Relaxed crystal structures

CsLiMoSe4 (I-4), relaxed in r2SCAN+rVV10:
{"group": "I-4", "cell": {"a": 8.416, "c": 6.013}, "sites": [["Mo", "2a", 0, 0, 0], ["Li", "2b", 0, 0, 0.5], ["Cs", "2c", 0, 0.5, 0.25], ["Se", "8g", 0.2002, 0.1046, 0.2207]]}

CsCuMoS4 (I-4), relaxed in r2SCAN+rVV10:
{"group": "I-4", "cell": {"a": 8.204, "c": 5.376}, "sites": [["Mo", "2a", 0, 0, 0], ["Cu", "2b", 0, 0, 0.5], ["Cs", "2c", 0, 0.5, 0.25], ["S", "8g", 0.1938, 0.1034, 0.2378]]}

CsNaMoSe4 (I-4), relaxed in r2SCAN+rVV10:
{"group": "I-4", "cell": {"a": 8.279, "c": 6.774}, "sites": [["Mo", "2a", 0, 0, 0], ["Na", "2b", 0, 0, 0.5], ["Cs", "2c", 0, 0.5, 0.25], ["Se", "8g", 0.206, 0.1104, 0.1896]]}

CsRbMoSe4 (Pnma), relaxed in r2SCAN+rVV10:
{"group": "Pnma", "cell": {"a": 10.164, "b": 7.327, "c": 12.798}, "sites": [["Rb", "4c", 0.0341, 0.25, 0.1639], ["Cs", "4c", 0.3516, 0.25, 0.9002], ["Mo", "4c", 0.2597, 0.25, 0.581], ["Se", "4c", 0.2064, 0.25, 0.4052], ["Se", "4c", 0.4857, 0.25, 0.6072], ["Se", "8d", 0.1679, -0.004, 0.6589]]}
